Relaxed surfaces of Ga2ZnGeN4 (Pmn21)

Miller indices refer to the conventional cell with roughly a = 6.4 Å, b = 5.5 Å, c = 5.2 Å. A slab's termination, or an adsorbate's site, needn't be the most stable one. Unless it was free, the lattice is the bulk crystal's, which may come from another functional.

A (110) slab (12 Ga, 6 Ge, 24 N and 6 Zn atoms), relaxed in r2SCAN+rVV10:
48
Lattice="5.1752 0 0 0 8.4018 0 0 0 25.682" pbc="T T F"
N 0.582 1.878 6.994
Zn 2.473 1.694 7.142
N 3.257 8.346 7.353
Ga 5.059 0.245 7.514
N 0.668 4.749 8.077
Ge 0.037 3.042 8.282
Ga 2.489 4.73 8.291
N 3.337 3.063 8.378
N 0.742 7.725 8.947
Ge 2.602 7.784 8.952
N 3.255 6.08 9.335
Ga 0.014 5.998 9.356
N 0.645 2.463 10
Ga 2.589 2.347 10.081
N 3.146 0.514 10.362
Zn 0.013 0.585 10.425
N 0.558 5.443 11.17
Zn 2.592 5.402 11.169
Ga 0.012 3.588 11.432
N 3.238 3.505 11.502
Ga 2.594 8.367 12.14
N 0.65 8.302 12.217
Ge 0.006 6.588 12.521
N 3.319 6.633 12.584
N 0.732 2.903 13.098
Ge 2.593 2.948 13.161
Ga 0.006 1.169 13.542
N 3.237 1.234 13.465
Ga 2.6 5.948 14.25
N 0.65 6.031 14.18
Zn 0.004 4.134 14.513
N 3.145 4.093 14.512
Zn 2.601 0.549 15.257
N 0.558 0.621 15.32
Ga 0.001 7.189 15.601
N 3.232 7.073 15.682
N 0.668 3.456 16.347
Ga 2.602 3.538 16.326
Ge 0.014 1.752 16.73
N 3.33 1.811 16.735
N 0.749 6.473 17.304
Ga 5.077 4.806 17.391
Ge 2.625 6.494 17.4
N 3.256 4.787 17.605
Ga 2.471 0.89 18.168
N 0.67 1.19 18.329
Zn 5.061 7.842 18.54
N 3.17 7.658 18.688

A (010) slab (8 Ga, 4 Ge, 16 N and 4 Zn atoms), relaxed in r2SCAN+rVV10:
32
Lattice="5.1752 0 0 0 6.3802 0 0 0 23.0535" pbc="T T F"
N 3.244 1.528 6.991
N 3.244 4.852 6.991
Ga 5.033 1.58 7.261
Ga 5.033 4.8 7.261
N 0.765 0 7.734
Ge 2.636 0 7.75
Zn 2.597 3.19 7.779
N 0.59 3.19 7.963
N 3.14 0 9.614
Zn 5.171 0 9.744
Ge 0.001 3.19 9.782
N 3.331 3.19 9.813
Ga 2.611 1.585 10.578
N 0.662 1.683 10.619
N 0.662 4.697 10.619
Ga 2.611 4.795 10.578
N 3.25 1.507 12.435
N 3.25 4.874 12.435
Ga 0.023 1.605 12.475
Ga 0.023 4.775 12.475
N 0.743 0 13.24
Ge 2.589 0 13.271
Zn 2.583 3.19 13.309
N 0.553 3.19 13.439
N 3.178 0 15.09
Zn 0.01 0 15.274
Ge 0.048 3.19 15.303
N 3.353 3.19 15.319
Ga 2.445 1.61 15.793
Ga 2.445 4.77 15.793
N 0.656 1.662 16.062
N 0.656 4.718 16.062

A (230) slab (28 Ga, 14 Ge, 56 N and 14 Zn atoms), relaxed in r2SCAN+rVV10:
112
Lattice="5.1752 0 0 0 22.0429 0 0 0 26.5876" pbc="T T F"
N 3.266 0.407 6.966
N 0.594 2.37 7.007
Zn 2.482 2.151 7.123
Ga 5.059 0.671 7.175
N 0.767 21.499 8.37
Ge 2.637 21.499 8.387
Ge 0.04 3.273 8.485
N 3.25 19.798 8.508
N 3.342 3.279 8.584
N 0.673 4.988 8.62
N 3.261 8.653 8.6
N 0.582 10.618 8.597
Zn 2.472 10.406 8.707
Ga 2.494 4.927 8.825
Ga 5.063 8.914 8.813
Ga 5.041 19.908 8.762
N 3.144 0.388 10.013
N 0.746 7.744 10.049
Zn 2.594 18.768 10.023
Zn 0.008 0.472 10.107
Ga 2.597 2.233 10.109
N 0.649 2.375 10.06
Ga 0.019 5.967 10.115
N 3.259 6.054 10.111
Ge 2.606 7.798 10.064
Ge 0.037 11.523 10.079
N 3.336 11.529 10.178
N 0.661 13.246 10.182
N 3.232 16.911 10.17
N 0.584 18.853 10.188
Ga 2.483 13.181 10.389
Ga 5.028 17.111 10.379
N 0.739 16.001 11.61
Ge 2.601 16.068 11.636
N 3.241 3.111 11.73
Ga 0.016 3.208 11.683
N 3.15 8.648 11.663
Zn 0.02 8.705 11.743
Ga 2.59 10.5 11.712
N 0.646 10.637 11.658
Ga 0.006 14.213 11.685
N 3.246 14.313 11.673
N 0.66 21.478 11.731
Ga 2.613 21.545 11.651
Zn 2.597 5.035 11.779
N 0.562 5.079 11.79
N 3.325 19.758 11.799
Ge 5.174 19.755 11.768
N 3.241 0.5 13.215
N 0.737 2.213 13.185
N 3.136 16.887 13.238
Ga 0.01 0.429 13.284
Ge 2.6 2.244 13.25
Ge 0.012 5.949 13.337
Ga 2.598 7.763 13.303
N 3.244 11.376 13.33
Ga 0.025 11.464 13.293
N 0.549 13.349 13.35
Zn 2.583 13.302 13.313
Zn 5.17 16.934 13.275
Ga 2.613 18.771 13.294
N 0.657 18.859 13.257
N 3.324 5.979 13.403
N 0.653 7.692 13.372
N 3.15 3.113 14.798
Zn 0.009 3.158 14.809
N 0.737 10.477 14.789
Ge 2.586 10.481 14.819
Zn 2.608 21.531 14.845
Ga 2.603 4.985 14.905
N 0.654 5.082 14.858
Ga 0.026 8.69 14.936
N 3.248 8.757 14.857
N 0.659 15.922 14.915
Ga 2.594 16.023 14.903
N 3.234 19.598 14.929
Ga 0.002 19.735 14.875
N 0.562 21.587 14.924
Ge 0.013 14.167 14.952
N 3.327 14.234 14.978
Ga 2.44 13.125 16.208
Ga 5.071 17.055 16.199
N 3.172 11.382 16.399
N 0.645 13.325 16.418
N 3.249 16.99 16.406
N 0.748 18.707 16.41
Ge 0.019 0.395 16.524
N 3.334 0.449 16.539
N 0.672 2.139 16.477
Ga 2.606 2.225 16.472
N 3.237 5.818 16.527
Ga 0.009 5.96 16.478
Zn 2.596 7.721 16.481
Ge 2.625 18.713 16.508
N 0.556 7.805 16.574
Zn 0.006 11.468 16.565
Ga 5.082 3.266 17.762
Ga 2.453 10.327 17.826
Ga 2.475 21.321 17.774
Zn 5.06 19.829 17.88
N 3.26 3.205 17.968
N 0.755 4.913 18.003
N 3.169 19.617 17.99
N 0.674 21.583 17.987
Ge 2.628 4.92 18.103
N 0.662 10.438 18.08
Ge 0.05 8.737 18.2
N 3.355 8.737 18.218
Ga 2.471 7.522 19.413
Zn 5.07 6.042 19.464
N 3.182 5.823 19.58
N 0.679 7.785 19.621

A (120) slab (20 Ga, 10 Ge, 40 N and 10 Zn atoms), relaxed in r2SCAN+rVV10:
80
Lattice="5.1752 0 0 0 13.882 0 0 0 27.3275" pbc="T T F"
N 3.263 0.686 6.955
Ga 5.056 0.922 7.193
N 0.59 2.632 7.223
Zn 2.479 2.4 7.311
N 3.248 11.753 8.188
N 0.764 13.456 8.237
Ge 2.634 13.456 8.255
Ga 5.04 11.827 8.449
Ge 0.036 3.363 8.791
N 3.337 3.361 8.891
N 0.667 5.054 9.128
Ga 2.49 4.969 9.326
N 3.239 8.693 9.543
Zn 2.594 10.548 9.57
N 0.584 10.618 9.746
Ga 5.035 8.86 9.776
N 3.141 0.32 9.974
Zn 0.005 0.39 10.075
Ga 2.592 2.14 10.282
N 0.645 2.288 10.251
Ga 0.01 5.841 10.731
N 3.251 5.939 10.736
N 0.743 7.624 10.877
Ge 2.604 7.683 10.899
Ge 0.001 11.338 11.417
N 3.328 11.345 11.452
Ga 2.61 13.132 11.496
N 0.659 13.059 11.568
N 3.237 2.825 11.994
Ga 0.011 2.924 11.959
Zn 2.593 4.729 12.27
N 0.558 4.771 12.286
N 3.143 8.33 12.583
Zn 0.005 8.36 12.676
Ga 2.609 10.19 12.808
N 0.661 10.285 12.789
N 3.238 0.063 13.165
Ga 0.007 13.86 13.224
N 0.732 1.764 13.334
Ge 2.594 1.788 13.401
Ge 0.006 5.45 13.926
N 3.32 5.474 13.993
Ga 2.594 7.26 14.103
N 0.65 7.175 14.163
N 3.248 10.834 14.539
Ga 0.021 10.93 14.519
N 0.556 12.789 14.745
Zn 2.592 12.759 14.651
N 3.145 2.467 15.041
Zn 0.005 2.508 15.057
N 0.649 4.413 15.334
Ga 2.599 4.314 15.369
Ga 0.023 7.987 15.832
N 3.246 8.061 15.76
N 0.74 9.775 15.875
Ge 2.589 9.781 15.911
Ge 0.017 13.436 16.428
N 3.331 13.496 16.451
N 0.663 1.299 16.591
Ga 2.597 1.396 16.597
Ga 0.005 5.097 17.046
N 3.233 4.949 17.077
Zn 2.593 6.848 17.252
N 0.553 6.917 17.353
N 3.172 10.501 17.581
Ga 2.448 12.26 17.552
Zn 0.006 10.572 17.757
N 0.651 12.427 17.785
Ga 5.077 2.269 18.001
N 3.255 2.184 18.199
N 0.749 3.877 18.437
Ge 2.623 3.874 18.536
Ga 2.452 9.292 18.878
Ge 0.047 7.664 19.073
N 3.351 7.663 19.091
N 0.661 9.367 19.139
Zn 5.066 4.838 20.017
N 3.178 4.606 20.105
Ga 2.468 6.315 20.134
N 0.676 6.552 20.373
